Relaxed point defects in ZnSnP2 (P-4m2)

Each is one defect in a periodic cell, named by the atoms that it adds and removes. Nearby atoms may have rearranged, and its site needn't be the most stable one. Unless it was free, the lattice is the bulk crystal's, which may come from another functional.

One Zn vacancy (P32Sn16Zn15), relaxed in r2SCAN:
63
Lattice="-8.0069 -8.0069 0 8.0069 -8.0069 0 0 24.0207 11.2678" pbc="T T T"
Zn -0.002 -12.078 0.03
Zn -0.002 -8.009 0
Zn -4.006 -4.006 0
Zn 4.001 -4.006 0
Zn -0.002 -3.94 0.028
P -0.003 -1.856 1.194
P -0.002 1.848 1.192
P -0.002 -10.027 1.28
P -4.019 -6.012 1.277
P -0.002 -5.99 1.279
P 4.016 -6.012 1.277
P -3.992 -1.999 1.277
P 3.988 -1.998 1.276
Sn -2.016 -6.004 2.816
Sn 2.012 -6.005 2.816
Sn -5.995 -2.006 2.816
Sn -1.947 -2.003 2.779
Sn 1.942 -2.003 2.778
Sn 5.991 -2.006 2.816
Sn -1.945 2 2.779
Sn 1.941 2 2.778
P -2.004 -0.001 4.338
P 1.999 -0.002 4.338
P -2.004 -3.999 4.353
P 1.999 -4 4.353
P -6.007 -0.002 4.357
P 6.003 -0.001 4.356
P -2.003 3.996 4.353
P 1.999 3.995 4.353
Zn -3.993 -0.001 5.633
Zn -0.002 -0.002 5.618
Zn 3.989 -0.003 5.633
Zn -4.005 4.001 5.634
Zn -0.001 4.013 5.635
Zn 4.001 4.002 5.634
Zn -0.002 8.004 5.649
Zn -0.003 11.996 5.635
P -0.002 1.999 6.911
P -3.999 6.003 6.915
P -0.001 6.003 6.93
P 3.996 6.004 6.915
P -4 10.006 6.915
P -0.002 10.006 6.93
P 3.995 10.006 6.915
P -0.001 14.01 6.911
Sn -2.003 6.06 8.489
Sn 2 6.062 8.489
Sn -2.003 9.949 8.49
Sn 2 9.948 8.49
Sn -6.005 10.019 8.452
Sn 6 10.018 8.452
Sn -2.006 13.998 8.452
Sn 2.003 13.998 8.452
P -6.012 12.022 9.991
P -1.998 11.995 9.992
P 1.994 11.995 9.991
P 6.008 12.022 9.991
P -2.02 16.012 9.988
P 2.017 16.012 9.988
P -1.856 8.004 10.074
P 1.848 8.005 10.076
Zn -4.071 16.012 11.237
Zn 4.067 16.011 11.24
